Relaxed crystal structures

PbHSI (C2/m), relaxed in optB86b-vdW:
{"group": "C2/m", "cell": {"a": 12.12, "b": 4.384, "c": 8.9, "beta": 119.46}, "sites": [["Pb", "4i", 0.1779, 0, 0.2134], ["H", "4i", 0.0876, 0, 0.6149], ["S", "4i", 0.1816, 0, 0.5735], ["I", "4i", 0.4185, 0, 0.1417]]}

PbSnS2 (Pmn21), relaxed in optB86b-vdW:
{"group": "Pmn2_1", "cell": {"a": 4.154, "b": 11.774, "c": 4.182}, "sites": [["Pb", "2a", 0, 0.8744, 0.07], ["Sn", "2a", 0, 0.377, 0.0638], ["S", "2a", 0, 0.6202, 0.1049], ["S", "2a", 0, 0.1277, 0.0771]]}

PbAu2S2 (I41/amd), relaxed in optB86b-vdW:
{"group": "I4_1/amd", "origin": 2, "cell": {"a": 6.108, "c": 12.7}, "sites": [["Pb", "4b", 0, 0.25, 0.375], ["Au", "8c", 0, 0, 0], ["S", "8e", 0, 0.25, 0.1377]]}

PbAu2S2 (C2/c), relaxed in optB86b-vdW:
{"group": "C2/c", "cell": {"a": 9.509, "b": 8.98, "c": 7.118, "beta": 127.04}, "sites": [["Pb", "4e", 0, 0.1601, 0.25], ["Au", "4b", 0, 0.5, 0], ["Au", "4c", 0.25, 0.25, 0], ["S", "8f", 0.2042, 0.937, 0.2461]]}

SrPbAu4S4 (C2), relaxed in optB86b-vdW:
{"group": "C2", "cell": {"a": 8.819, "b": 8.837, "c": 7.309, "beta": 122.47}, "sites": [["Pb", "2a", 0, 0.16, 0], ["Sr", "2b", 0, 0.8615, 0.5], ["Au", "4c", 0.0022, 0.5217, 0.7514], ["Au", "4c", 0.2494, 0.2753, 0.7477], ["S", "4c", 0.2173, 0.9311, 0.9776], ["S", "4c", 0.7734, 0.1193, 0.5202]]}

BaPbAu4S4 (C2), relaxed in optB86b-vdW:
{"group": "C2", "cell": {"a": 9.006, "b": 9.257, "c": 7.332, "beta": 123.36}, "sites": [["Pb", "2a", 0, 0.16, 0], ["Ba", "2b", 0, 0.8611, 0.5], ["Au", "4c", -0.0048, 0.5316, 0.7391], ["Au", "4c", 0.241, 0.2877, 0.7364], ["S", "4c", 0.2231, 0.9474, 0.9993], ["S", "4c", 0.7823, 0.1262, 0.5182]]}

PbHgAu4S4 (C2), relaxed in optB86b-vdW:
{"group": "C2", "cell": {"a": 9.392, "b": 7.927, "c": 7.734, "beta": 125.75}, "sites": [["Pb", "2a", 0, 0.16, 0], ["Hg", "2b", 0, 0.8878, 0.5], ["Au", "4c", -0.0304, 0.4504, 0.6826], ["Au", "4c", 0.3053, 0.1873, 0.81], ["S", "4c", 0.2619, 0.9761, 0.9843], ["S", "4c", 0.8151, -0.0836, 0.6251]]}

AgPb2Au3S4 (P-1), relaxed in optB86b-vdW:
{"group": "P-1", "cell": {"a": 6.322, "b": 6.482, "c": 6.96, "alpha": 112.8, "beta": 111.8, "gamma": 90.11}, "sites": [["Pb", "2i", 0.8493, 0.1548, 0.2583], ["Ag", "1e", 0.5, 0.5, 0], ["Au", "1h", 0.5, 0.5, 0.5], ["Au", "1c", 0, 0.5, 0], ["Au", "1f", 0.5, 0, 0.5], ["S", "2i", 0.2893, 0.141, 0.2415], ["S", "2i", 0.8663, 0.7274, 0.2644]]}
